Relaxed structures from a DFT study of Cl at the Σ5 (001) twist grain boundary in bcc Mo

They can include metastable forms and reference structures, such as a clean host or a free molecule. Learned potentials proposed many of the starting structures, and made any amorphous part.

A periodic cell (1 Cl and 164 Mo atoms), relaxed in r2SCAN with the first 32 atoms held:
165
Lattice="9.9636 0 0 0 9.9636 0 -1.9842 1.9842 26.1971" pbc="T T T"
Mo 8.542 0.077 0
Mo 5.398 1.915 0
Mo 3.56 5.059 0
Mo 0.416 6.897 0
Mo 2.547 2.244 0.391
Mo 6.412 4.729 0.389
Mo 7.529 7.226 0.391
Mo 1.431 9.711 0.389
Mo 3.637 0.346 1.726
Mo 0.344 1.646 1.73
Mo 8.619 5.328 1.726
Mo 5.326 6.629 1.73
Mo 7.367 2.426 1.924
Mo 4.48 3.487 1.946
Mo 1.596 4.55 1.923
Mo 2.384 7.408 1.924
Mo 9.462 8.469 1.946
Mo 6.578 9.532 1.923
Mo 4.986 2.981 24.251
Mo 1.066 5.079 24.274
Mo 3.925 5.868 24.273
Mo 0.004 7.963 24.251
Mo 6.049 10.062 24.274
Mo -1.057 10.85 24.273
Mo 1.845 2.138 24.471
Mo -1.837 3.827 24.467
Mo 6.827 7.12 24.471
Mo 3.145 8.81 24.467
Mo 6.228 4.914 25.808
Mo -1.239 6.03 25.807
Mo 1.246 9.896 25.808
Mo 3.743 11.012 25.807
Mo 8.484 0.501 3.41
Mo 5.452 1.5 3.395
Mo 2.474 2.456 3.38
Mo 9.456 3.493 3.396
Mo 6.476 4.533 3.376
Mo 3.499 5.488 3.398
Mo 0.464 6.486 3.4
Mo 7.459 7.447 3.392
Mo 4.477 8.476 3.391
Mo 1.491 9.509 3.387
Mo 3.475 0.499 4.923
Mo 0.478 1.516 4.924
Mo 4.47 3.5 4.947
Mo 8.457 5.484 4.924
Mo 5.464 6.504 4.921
Mo 7.455 2.502 4.963
Mo 1.48 4.498 4.968
Mo 2.47 7.491 4.961
Mo 9.451 8.481 4.991
Mo 6.47 9.475 4.975
Mo 8.455 0.512 6.544
Mo 5.46 1.509 6.511
Mo 2.46 2.504 6.497
Mo 9.442 3.504 6.523
Mo 6.457 4.513 6.493
Mo 3.461 5.505 6.504
Mo 0.468 6.501 6.52
Mo 7.458 7.499 6.531
Mo 4.467 8.489 6.517
Mo 1.469 9.484 6.522
Mo 4.455 3.508 7.993
Mo 0.458 1.509 8.07
Mo 7.447 2.512 8.071
Mo 1.452 4.516 8.104
Mo 8.438 5.501 8.076
Mo 5.455 6.513 8.053
Mo 2.466 7.509 8.078
Mo -0.518 8.48 8.148
Mo 6.456 9.496 8.129
Mo 3.46 10.484 8.068
Mo 5.455 1.511 9.622
Mo 2.427 2.547 9.589
Mo 6.443 4.532 9.587
Mo 3.424 5.522 9.594
Mo 0.462 6.491 9.64
Mo -0.53 3.494 9.68
Mo 7.458 7.54 9.693
Mo 4.484 8.503 9.662
Mo 1.466 9.491 9.659
Mo 8.434 10.449 9.701
Mo 4.427 3.543 10.88
Mo 0.501 1.502 11.125
Mo 7.503 2.553 11.131
Mo 5.458 6.513 11.112
Mo 8.307 5.414 11.173
Mo 2.573 7.578 11.156
Mo 3.398 10.436 11.173
Mo 1.279 4.665 11.369
Mo -0.303 8.262 11.373
Mo 6.298 9.628 11.359
Mo 2.406 2.729 12.647
Mo 8.599 10.157 12.65
Mo 3.446 5.316 12.684
Mo 7.409 7.728 12.701
Cl 5.065 2.909 12.927
Mo 6.36 5.006 13.129
Mo 4.585 7.991 13.121
Mo 1.427 9.93 13.148
Mo -0.223 2.937 13.216
Mo -0.758 5.872 13.479
Mo 1.758 7.04 13.495
Mo 7.024 1.919 13.632
Mo 4.257 10.717 13.576
Mo 1.158 4.827 14.836
Mo -0.139 8.075 14.847
Mo 6.194 9.725 14.887
Mo 2.002 1.867 15.039
Mo 4.067 6.032 15.043
Mo 6.934 6.827 15.029
Mo 8.031 3.974 15.056
Mo 3.011 8.921 15.074
Mo -0.851 10.978 15.073
Mo 4.942 3.042 15.202
Mo 0.038 2.978 16.539
Mo -0.93 5.947 16.525
Mo 1.979 6.937 16.517
Mo 5.008 7.938 16.548
Mo 1.045 9.916 16.549
Mo 6.993 1.955 16.581
Mo 3.009 3.962 16.564
Mo 6.027 4.945 16.588
Mo 8.017 8.925 16.561
Mo 4.058 10.917 16.571
Mo 2.025 1.962 18.128
Mo 8.007 3.955 18.133
Mo 1.032 4.957 18.073
Mo 4.014 5.952 18.124
Mo 7.006 6.941 18.127
Mo 0.02 7.939 18.067
Mo 3.012 8.931 18.133
Mo 6.017 9.928 18.087
Mo -0.952 10.932 18.128
Mo 5.005 2.962 18.162
Mo 7.002 1.967 19.684
Mo 0.024 2.967 19.682
Mo 3.01 3.963 19.682
Mo 6.01 4.956 19.697
Mo -0.968 5.954 19.673
Mo 2.013 6.956 19.662
Mo 5.005 7.946 19.683
Mo 7.998 8.934 19.677
Mo 1.023 9.936 19.681
Mo 4.008 10.933 19.688
Mo 4.999 2.972 21.238
Mo 1.013 4.968 21.222
Mo 4.001 5.957 21.233
Mo 0.018 7.952 21.209
Mo 5.998 9.948 21.226
Mo -0.976 10.937 21.236
Mo 2.001 1.974 21.272
Mo 8.001 3.964 21.274
Mo 6.983 6.957 21.274
Mo 3.018 8.944 21.276
Mo 6.987 2 22.798
Mo 0.012 2.977 22.807
Mo 3.001 3.951 22.802
Mo 6.031 4.974 22.819
Mo -1.02 5.959 22.809
Mo 2.001 6.984 22.79
Mo 4.993 7.957 22.806
Mo 7.984 8.93 22.798
Mo 1.046 9.957 22.813
Mo 3.959 10.939 22.814

A periodic cell (1 Cl and 163 Mo atoms), relaxed in r2SCAN with the first 32 atoms held:
164
Lattice="9.9636 0 0 0 9.9636 0 -1.9842 1.9842 26.1971" pbc="T T T"
Mo 8.542 0.077 0
Mo 5.398 1.915 0
Mo 3.56 5.059 0
Mo 0.416 6.897 0
Mo 2.547 2.244 0.391
Mo 6.412 4.729 0.389
Mo 7.529 7.226 0.391
Mo 1.431 9.711 0.389
Mo 3.637 0.346 1.726
Mo 0.344 1.646 1.73
Mo 8.619 5.328 1.726
Mo 5.326 6.629 1.73
Mo 7.367 2.426 1.924
Mo 4.48 3.487 1.946
Mo 1.596 4.55 1.923
Mo 2.384 7.408 1.924
Mo 9.462 8.469 1.946
Mo 6.578 9.532 1.923
Mo 4.986 2.981 24.251
Mo 1.066 5.079 24.274
Mo 3.925 5.868 24.273
Mo 0.004 7.963 24.251
Mo 6.049 10.062 24.274
Mo -1.057 10.85 24.273
Mo 1.845 2.138 24.471
Mo -1.837 3.827 24.467
Mo 6.827 7.12 24.471
Mo 3.145 8.81 24.467
Mo 6.228 4.914 25.808
Mo -1.239 6.03 25.807
Mo 1.246 9.896 25.808
Mo 3.743 11.012 25.807
Mo 8.484 0.497 3.416
Mo 5.452 1.501 3.409
Mo 2.48 2.457 3.399
Mo 9.46 3.489 3.408
Mo 6.474 4.526 3.395
Mo 3.501 5.48 3.418
Mo 0.47 6.482 3.413
Mo 7.461 7.437 3.398
Mo 4.478 8.47 3.406
Mo 1.494 9.506 3.394
Mo 3.479 0.494 4.943
Mo 0.486 1.512 4.94
Mo 8.461 5.477 4.945
Mo 5.467 6.491 4.948
Mo 7.46 2.498 4.981
Mo 4.475 3.494 4.998
Mo 1.49 4.49 4.993
Mo 2.478 7.477 4.985
Mo 9.458 8.473 4.999
Mo 6.473 9.471 4.987
Mo 5.465 1.507 6.541
Mo 2.478 2.502 6.548
Mo 9.458 3.494 6.543
Mo 6.462 4.495 6.54
Mo 7.462 7.476 6.544
Mo 4.474 8.474 6.536
Mo 1.478 9.476 6.538
Mo 8.46 0.502 6.554
Mo 3.479 5.485 6.559
Mo 0.485 6.484 6.552
Mo 0.483 1.51 8.087
Mo 7.465 2.5 8.103
Mo 8.447 5.494 8.101
Mo 5.464 6.489 8.112
Mo 2.478 7.484 8.113
Mo 6.463 9.484 8.129
Mo 3.463 10.477 8.086
Mo 4.473 3.491 8.151
Mo 1.48 4.509 8.153
Mo -0.513 8.47 8.152
Mo 4.489 8.518 9.644
Mo 5.471 1.514 9.665
Mo 2.479 2.543 9.699
Mo -0.503 3.495 9.673
Mo 6.439 4.508 9.677
Mo 3.471 5.47 9.719
Mo 0.48 6.492 9.685
Mo 7.449 7.514 9.693
Mo 1.452 9.482 9.678
Mo 8.432 10.423 9.705
Mo 0.458 1.509 11.14
Mo 3.357 10.45 11.145
Mo 7.551 2.568 11.169
Mo 8.339 5.418 11.168
Mo 5.444 6.548 11.197
Mo 2.571 7.582 11.168
Mo 6.303 9.626 11.313
Mo 4.639 3.342 11.361
Mo 1.31 4.651 11.363
Mo -0.375 8.317 11.382
Mo 2.399 2.734 12.705
Mo 3.51 5.13 12.699
Mo 7.409 7.679 12.706
Mo 8.478 10.203 12.707
Mo -0.444 3.045 13.098
Mo 6.475 4.78 13.053
Cl 4.171 7.653 13.099
Mo 1.29 9.965 13.161
Mo 6.724 1.998 13.485
Mo -0.753 5.889 13.488
Mo 1.653 6.989 13.493
Mo 4.196 10.899 13.485
Mo 4.841 3.103 14.818
Mo 1.16 4.799 14.834
Mo -0.13 8.116 14.838
Mo 6.142 9.791 14.881
Mo 1.937 1.861 15.028
Mo 4.098 6.054 15.027
Mo 3.068 8.93 14.995
Mo -0.916 11.034 15.026
Mo 7.99 3.943 15.058
Mo 6.972 6.842 15.053
Mo 6.941 1.953 16.491
Mo 0.013 2.981 16.523
Mo 3.01 3.964 16.507
Mo 5.999 4.937 16.516
Mo -0.94 5.963 16.5
Mo 1.99 6.956 16.478
Mo 7.995 8.956 16.527
Mo 1.025 9.924 16.518
Mo 4.03 10.932 16.503
Mo 5.035 7.973 16.551
Mo 4.987 2.972 18.044
Mo 1.026 4.965 18.045
Mo 0.009 7.957 18.045
Mo 2.012 1.967 18.096
Mo 7.991 3.967 18.11
Mo 4.003 5.961 18.084
Mo 6.994 6.948 18.112
Mo 3.006 8.949 18.085
Mo 6.001 9.948 18.068
Mo -0.981 10.949 18.092
Mo 6.984 1.98 19.642
Mo 3.001 3.968 19.644
Mo -0.98 5.962 19.65
Mo 2.003 6.962 19.637
Mo 0.011 2.977 19.654
Mo 5.993 4.961 19.659
Mo 4.992 7.957 19.66
Mo 7.989 8.948 19.655
Mo 1.013 9.947 19.657
Mo 3.995 10.946 19.653
Mo 4.992 2.977 21.197
Mo 1.008 4.974 21.203
Mo 3.995 5.961 21.211
Mo 0.012 7.958 21.198
Mo 3.01 8.95 21.249
Mo 5.989 9.956 21.209
Mo -0.984 10.943 21.214
Mo 1.995 1.981 21.252
Mo 7.993 3.97 21.258
Mo 6.976 6.962 21.254
Mo 6.979 2.003 22.781
Mo 0.008 2.98 22.79
Mo 2.999 3.953 22.785
Mo 6.024 4.976 22.802
Mo -1.026 5.963 22.798
Mo 1.998 6.984 22.779
Mo 4.988 7.96 22.791
Mo 7.982 8.935 22.788
Mo 1.043 9.957 22.801
Mo 3.955 10.943 22.798

A periodic cell (1 Cl and 163 Mo atoms), relaxed in r2SCAN with the first 32 atoms held:
164
Lattice="9.9636 0 0 0 9.9636 0 -1.9842 1.9842 26.1971" pbc="T T T"
Mo 8.542 0.077 0
Mo 5.398 1.915 0
Mo 3.56 5.059 0
Mo 0.416 6.897 0
Mo 2.547 2.244 0.391
Mo 6.412 4.729 0.389
Mo 7.529 7.226 0.391
Mo 1.431 9.711 0.389
Mo 3.637 0.346 1.726
Mo 0.344 1.646 1.73
Mo 8.619 5.328 1.726
Mo 5.326 6.629 1.73
Mo 7.367 2.426 1.924
Mo 4.48 3.487 1.946
Mo 1.596 4.55 1.923
Mo 2.384 7.408 1.924
Mo 9.462 8.469 1.946
Mo 6.578 9.532 1.923
Mo 4.986 2.981 24.251
Mo 1.066 5.079 24.274
Mo 3.925 5.868 24.273
Mo 0.004 7.963 24.251
Mo 6.049 10.062 24.274
Mo -1.057 10.85 24.273
Mo 1.845 2.138 24.471
Mo -1.837 3.827 24.467
Mo 6.827 7.12 24.471
Mo 3.145 8.81 24.467
Mo 6.228 4.914 25.808
Mo -1.239 6.03 25.807
Mo 1.246 9.896 25.808
Mo 3.743 11.012 25.807
Mo 8.487 0.495 3.419
Mo 5.456 1.498 3.411
Mo 2.482 2.453 3.401
Mo 9.464 3.486 3.411
Mo 6.479 4.522 3.393
Mo 3.505 5.475 3.415
Mo 0.474 6.479 3.41
Mo 7.465 7.435 3.395
Mo 4.483 8.468 3.406
Mo 1.496 9.503 3.397
Mo 3.487 0.489 4.945
Mo 5.476 6.486 4.943
Mo 0.492 1.503 4.962
Mo 7.465 2.489 4.986
Mo 4.481 3.488 5.009
Mo 1.496 4.483 4.994
Mo 8.467 5.469 4.957
Mo 2.488 7.472 4.996
Mo 9.466 8.466 5
Mo 6.48 9.462 5.003
Mo 2.486 2.484 6.548
Mo -0.493 3.485 6.54
Mo 6.478 4.485 6.535
Mo 0.493 6.476 6.548
Mo 7.474 7.48 6.545
Mo 4.479 8.468 6.54
Mo 1.488 9.469 6.535
Mo 8.475 0.498 6.556
Mo 5.476 1.494 6.551
Mo 3.486 5.466 6.553
Mo 0.496 1.494 8.127
Mo 7.476 2.498 8.11
Mo 8.469 5.463 8.114
Mo 5.478 6.475 8.094
Mo 2.488 7.488 8.121
Mo 3.48 10.453 8.103
Mo 4.463 3.471 8.165
Mo 1.492 4.487 8.16
Mo -0.495 8.461 8.164
Mo 6.497 9.478 8.163
Mo 5.48 1.492 9.659
Mo 2.503 2.512 9.706
Mo -0.487 3.491 9.685
Mo 6.441 4.504 9.662
Mo 3.481 5.446 9.703
Mo 0.498 6.474 9.654
Mo 7.478 7.499 9.699
Mo 4.519 8.444 9.667
Mo 1.481 9.458 9.679
Mo 8.457 10.436 9.715
Mo 7.48 2.583 11.132
Mo 3.478 10.364 11.131
Mo 8.364 5.429 11.18
Mo 5.479 6.473 11.177
Mo 2.593 7.515 11.177
Mo 4.629 3.314 11.39
Mo 1.367 4.709 11.356
Mo -0.373 8.232 11.357
Mo 6.332 9.631 11.391
Cl 0.493 1.483 11.683
Mo 2.395 2.651 12.656
Mo 3.566 5.199 12.722
Mo 7.394 7.745 12.721
Mo 8.559 10.292 12.665
Mo -0.559 3.295 12.941
Mo 1.555 9.646 12.941
Mo 6.468 4.869 13.084
Mo 4.49 8.08 13.077
Mo 6.725 2.038 13.509
Mo -0.748 5.964 13.521
Mo 1.748 6.98 13.519
Mo 4.234 10.909 13.51
Mo 4.818 3.163 14.807
Mo 1.155 4.746 14.766
Mo -0.152 8.192 14.774
Mo 6.142 9.781 14.803
Mo 1.909 1.896 15.007
Mo 4.054 6.074 15.024
Mo 6.909 6.87 15.025
Mo -0.914 11.047 15.009
Mo 7.971 3.976 15.055
Mo 2.992 8.969 15.056
Mo 6.939 1.973 16.493
Mo 0 2.999 16.515
Mo 2.992 3.983 16.52
Mo 5.98 4.96 16.519
Mo -0.952 5.984 16.481
Mo 1.953 6.959 16.477
Mo 4.984 7.985 16.515
Mo 7.973 8.96 16.52
Mo 1 9.946 16.519
Mo 4.026 10.971 16.497
Mo 4.974 2.986 18.035
Mo 1.007 4.975 18.031
Mo -0.007 7.969 18.028
Mo 5.989 9.959 18.038
Mo 1.996 1.982 18.088
Mo 7.973 3.977 18.099
Mo 3.988 5.977 18.085
Mo 6.977 6.964 18.093
Mo 2.993 8.963 18.099
Mo -0.994 10.958 18.081
Mo 6.973 1.989 19.637
Mo 0.002 2.986 19.649
Mo 2.992 3.978 19.645
Mo -0.992 5.973 19.641
Mo 1.991 6.971 19.632
Mo 4.984 7.969 19.649
Mo 7.976 8.958 19.645
Mo 3.99 10.955 19.646
Mo 5.985 4.973 19.655
Mo 1.004 9.955 19.655
Mo 1.986 1.989 21.247
Mo 4.986 2.985 21.193
Mo 0.999 4.981 21.197
Mo 3.986 5.969 21.208
Mo 6.97 6.971 21.249
Mo 0.004 7.965 21.189
Mo 5.98 9.963 21.2
Mo -0.994 10.95 21.207
Mo 7.986 3.976 21.252
Mo 3.002 8.959 21.251
Mo 6.976 2.007 22.778
Mo 0.004 2.983 22.787
Mo 2.995 3.958 22.783
Mo 6.019 4.98 22.799
Mo -1.03 5.967 22.795
Mo 1.993 6.988 22.777
Mo 4.986 7.965 22.788
Mo 7.978 8.94 22.783
Mo 1.038 9.962 22.799
Mo 3.952 10.949 22.796

A periodic cell (1 Cl and 163 Mo atoms), relaxed in r2SCAN with the first 32 atoms held:
164
Lattice="9.9636 0 0 0 9.9636 0 -1.9842 1.9842 26.1971" pbc="T T T"
Mo 8.542 0.077 0
Mo 5.398 1.915 0
Mo 3.56 5.059 0
Mo 0.416 6.897 0
Mo 2.547 2.244 0.391
Mo 6.412 4.729 0.389
Mo 7.529 7.226 0.391
Mo 1.431 9.711 0.389
Mo 3.637 0.346 1.726
Mo 0.344 1.646 1.73
Mo 8.619 5.328 1.726
Mo 5.326 6.629 1.73
Mo 7.367 2.426 1.924
Mo 4.48 3.487 1.946
Mo 1.596 4.55 1.923
Mo 2.384 7.408 1.924
Mo 9.462 8.469 1.946
Mo 6.578 9.532 1.923
Mo 4.986 2.981 24.251
Mo 1.066 5.079 24.274
Mo 3.925 5.868 24.273
Mo 0.004 7.963 24.251
Mo 6.049 10.062 24.274
Mo -1.057 10.85 24.273
Mo 1.845 2.138 24.471
Mo -1.837 3.827 24.467
Mo 6.827 7.12 24.471
Mo 3.145 8.81 24.467
Mo 6.228 4.914 25.808
Mo -1.239 6.03 25.807
Mo 1.246 9.896 25.808
Mo 3.743 11.012 25.807
Mo 8.491 0.498 3.414
Mo 5.458 1.499 3.411
Mo 2.484 2.457 3.396
Mo 9.465 3.49 3.407
Mo 6.48 4.526 3.389
Mo 3.506 5.481 3.412
Mo 0.475 6.483 3.408
Mo 7.468 7.439 3.399
Mo 4.483 8.471 3.401
Mo 1.5 9.506 3.395
Mo 3.488 0.495 4.942
Mo 0.495 1.511 4.941
Mo 8.472 5.474 4.938
Mo 5.477 6.492 4.94
Mo 7.469 2.495 4.98
Mo 4.485 3.492 4.992
Mo 1.499 4.49 4.984
Mo 2.488 7.479 4.981
Mo 9.468 8.475 4.997
Mo 6.48 9.473 4.988
Mo 2.495 2.497 6.538
Mo -0.495 3.491 6.543
Mo 6.476 4.498 6.526
Mo 3.494 5.487 6.545
Mo 0.495 6.488 6.54
Mo 7.473 7.485 6.548
Mo 4.49 8.481 6.531
Mo 1.494 9.48 6.54
Mo 8.474 0.501 6.55
Mo 5.481 1.505 6.553
Mo 0.496 1.508 8.094
Mo 7.469 2.497 8.102
Mo 4.487 3.489 8.13
Mo 1.499 4.502 8.128
Mo 8.465 5.487 8.085
Mo 5.483 6.489 8.09
Mo 2.496 7.49 8.098
Mo -0.489 8.471 8.148
Mo 6.481 9.48 8.139
Mo 3.486 10.479 8.103
Mo 6.468 4.494 9.645
Mo 5.482 1.505 9.702
Mo 2.494 2.542 9.682
Mo -0.468 3.485 9.685
Mo 3.464 5.472 9.67
Mo 0.505 6.479 9.671
Mo 7.475 7.516 9.684
Mo 4.512 8.481 9.666
Mo 1.485 9.484 9.683
Mo 8.473 10.432 9.69
Mo 8.415 5.43 11.131
Mo 5.458 6.501 11.141
Mo 0.528 1.517 11.169
Mo 7.568 2.533 11.16
Mo 2.589 7.564 11.175
Mo 3.404 10.458 11.166
Mo 4.54 3.415 11.292
Mo 1.409 4.679 11.353
Mo -0.346 8.311 11.364
Mo 6.365 9.593 11.367
Mo 2.413 2.801 12.738
Mo 7.401 7.666 12.71
Mo 8.574 10.197 12.707
Mo 6.739 4.624 12.906
Cl 4.46 5.218 12.929
Mo 4.421 8.267 12.965
Mo -0.415 3.071 13.106
Mo 1.46 9.906 13.114
Mo 6.759 1.955 13.495
Mo -0.713 5.91 13.47
Mo 1.784 6.976 13.454
Mo 4.244 10.928 13.491
Mo -0.093 8.091 14.81
Mo 6.128 9.762 14.819
Mo 1.092 4.829 14.885
Mo 1.934 1.889 15.021
Mo 4.921 3.06 14.969
Mo 6.927 6.84 15.02
Mo -0.92 11.035 15.035
Mo 8.003 3.961 15.069
Mo 3.937 6.02 15.082
Mo 2.973 8.965 15.054
Mo 6.937 1.962 16.505
Mo 0.002 2.986 16.536
Mo 2.986 3.962 16.504
Mo 5.972 4.952 16.533
Mo -0.956 5.971 16.507
Mo 1.961 6.948 16.515
Mo 4.965 7.947 16.486
Mo 7.969 8.937 16.502
Mo 1 9.927 16.52
Mo 4.032 10.949 16.501
Mo -0.013 7.959 18.045
Mo 5.993 9.941 18.048
Mo 1.997 1.972 18.101
Mo 4.979 2.978 18.084
Mo 7.97 3.972 18.113
Mo 1.006 4.967 18.072
Mo 3.985 5.966 18.104
Mo 6.971 6.953 18.095
Mo 2.993 8.946 18.106
Mo -0.991 10.945 18.092
Mo 6.973 1.975 19.645
Mo 1.993 6.967 19.648
Mo 4.986 7.958 19.646
Mo 7.975 8.948 19.645
Mo -0.001 2.974 19.662
Mo 2.99 3.969 19.651
Mo 5.984 4.965 19.666
Mo -0.994 5.968 19.656
Mo 1 9.946 19.659
Mo 3.987 10.943 19.654
Mo 4.985 2.976 21.207
Mo 0.998 4.975 21.214
Mo 3.989 5.961 21.218
Mo 0.002 7.96 21.201
Mo 5.981 9.956 21.206
Mo -0.995 10.943 21.214
Mo 1.987 1.982 21.256
Mo 7.985 3.97 21.259
Mo 6.968 6.966 21.254
Mo 3.003 8.952 21.258
Mo 6.975 2.002 22.78
Mo 0.003 2.979 22.794
Mo 2.995 3.953 22.787
Mo 6.02 4.977 22.804
Mo -1.03 5.962 22.799
Mo 1.994 6.986 22.781
Mo 4.986 7.961 22.787
Mo 7.977 8.935 22.784
Mo 1.038 9.958 22.8
Mo 3.951 10.944 22.8

A periodic cell (1 Cl and 163 Mo atoms), relaxed in r2SCAN with the first 32 atoms held:
164
Lattice="9.9636 0 0 0 9.9636 0 -1.9842 1.9842 26.1971" pbc="T T T"
Mo 8.542 0.077 0
Mo 5.398 1.915 0
Mo 3.56 5.059 0
Mo 0.416 6.897 0
Mo 2.547 2.244 0.391
Mo 6.412 4.729 0.389
Mo 7.529 7.226 0.391
Mo 1.431 9.711 0.389
Mo 3.637 0.346 1.726
Mo 0.344 1.646 1.73
Mo 8.619 5.328 1.726
Mo 5.326 6.629 1.73
Mo 7.367 2.426 1.924
Mo 4.48 3.487 1.946
Mo 1.596 4.55 1.923
Mo 2.384 7.408 1.924
Mo 9.462 8.469 1.946
Mo 6.578 9.532 1.923
Mo 4.986 2.981 24.251
Mo 1.066 5.079 24.274
Mo 3.925 5.868 24.273
Mo 0.004 7.963 24.251
Mo 6.049 10.062 24.274
Mo -1.057 10.85 24.273
Mo 1.845 2.138 24.471
Mo -1.837 3.827 24.467
Mo 6.827 7.12 24.471
Mo 3.145 8.81 24.467
Mo 6.228 4.914 25.808
Mo -1.239 6.03 25.807
Mo 1.246 9.896 25.808
Mo 3.743 11.012 25.807
Mo 8.488 0.504 3.416
Mo 5.456 1.506 3.414
Mo 2.482 2.463 3.398
Mo 9.463 3.495 3.409
Mo 6.479 4.532 3.393
Mo 3.505 5.485 3.415
Mo 0.474 6.488 3.41
Mo 7.466 7.444 3.402
Mo 4.483 8.477 3.406
Mo 1.499 9.513 3.396
Mo 3.486 0.507 4.943
Mo 0.493 1.523 4.946
Mo 8.468 5.484 4.944
Mo 5.476 6.503 4.947
Mo 7.466 2.507 4.984
Mo 4.483 3.505 4.997
Mo 1.498 4.501 4.989
Mo 2.486 7.491 4.981
Mo 9.464 8.485 4.998
Mo 6.48 9.484 4.993
Mo 2.493 2.515 6.544
Mo 9.466 3.507 6.547
Mo 6.474 4.511 6.538
Mo 0.489 6.501 6.542
Mo 4.486 8.497 6.535
Mo 1.489 9.495 6.54
Mo 8.469 0.516 6.554
Mo 5.479 1.521 6.56
Mo 3.489 5.503 6.552
Mo 7.469 7.5 6.556
Mo 0.492 1.53 8.101
Mo 7.466 2.522 8.112
Mo 4.485 3.512 8.144
Mo 1.494 4.521 8.138
Mo 8.46 5.508 8.102
Mo 5.479 6.509 8.107
Mo 2.494 7.51 8.09
Mo -0.495 8.491 8.146
Mo 6.479 9.499 8.149
Mo 3.485 10.498 8.103
Mo 5.484 1.538 9.705
Mo 2.49 2.568 9.69
Mo -0.476 3.513 9.688
Mo 6.452 4.528 9.688
Mo 3.488 5.511 9.675
Mo 0.493 6.508 9.663
Mo 7.456 7.521 9.713
Mo 4.515 8.504 9.67
Mo 1.48 9.511 9.677
Mo 8.469 10.445 9.693
Mo 2.582 7.607 11.136
Mo 0.514 1.533 11.181
Mo 7.566 2.561 11.168
Mo 8.391 5.423 11.168
Mo 5.458 6.52 11.222
Mo 3.404 10.49 11.159
Mo 4.612 3.445 11.318
Mo 1.364 4.722 11.335
Mo -0.351 8.328 11.36
Mo 6.356 9.622 11.374
Mo 2.383 2.682 12.729
Mo 7.428 7.693 12.711
Mo 8.568 10.216 12.713
Mo 4.447 8.282 12.899
Mo 6.535 4.769 13.022
Cl 3.354 4.852 12.95
Mo -0.473 3.104 13.089
Mo 1.455 9.832 13.103
Mo 6.735 1.999 13.48
Mo -0.729 5.897 13.48
Mo 1.822 6.985 13.451
Mo 4.253 10.893 13.506
Mo -0.096 8.058 14.793
Mo 6.142 9.76 14.82
Mo 1.068 4.822 14.941
Mo 1.931 1.85 15.025
Mo 4.913 3.031 14.958
Mo 4 5.949 14.971
Mo 6.902 6.823 14.986
Mo 2.988 8.913 15.045
Mo -0.925 11.02 15.037
Mo 7.973 3.946 15.054
Mo 6.935 1.946 16.498
Mo -0.002 2.966 16.531
Mo 2.986 3.929 16.518
Mo 5.966 4.929 16.5
Mo -0.955 5.947 16.5
Mo 1.981 6.912 16.501
Mo 4.976 7.927 16.475
Mo 7.973 8.919 16.497
Mo 1.005 9.896 16.515
Mo 4.026 10.914 16.507
Mo -0.005 7.936 18.035
Mo 5.997 9.92 18.044
Mo 1.997 1.947 18.102
Mo 4.977 2.954 18.079
Mo 7.971 3.953 18.106
Mo 1.007 4.947 18.081
Mo 3.99 5.946 18.067
Mo 6.974 6.933 18.079
Mo 2.999 8.924 18.097
Mo -0.99 10.922 18.09
Mo 6.976 1.961 19.64
Mo 2.995 3.952 19.648
Mo 1.998 6.948 19.642
Mo 4.989 7.941 19.638
Mo 7.976 8.935 19.642
Mo 0 2.96 19.659
Mo 5.986 4.951 19.653
Mo -0.993 5.954 19.652
Mo 1.002 9.929 19.655
Mo 3.991 10.925 19.652
Mo 4.987 2.965 21.204
Mo 1 4.965 21.213
Mo 3.99 5.95 21.206
Mo 6.969 6.955 21.248
Mo 0.003 7.948 21.195
Mo 5.983 9.943 21.202
Mo -0.993 10.932 21.213
Mo 1.987 1.971 21.256
Mo 7.986 3.961 21.255
Mo 3.005 8.94 21.254
Mo 6.975 1.998 22.777
Mo 0.003 2.973 22.792
Mo 2.996 3.95 22.786
Mo 6.02 4.972 22.8
Mo -1.029 5.957 22.796
Mo 1.995 6.981 22.779
Mo 4.986 7.955 22.784
Mo 7.977 8.93 22.783
Mo 1.039 9.952 22.798
Mo 3.953 10.937 22.799
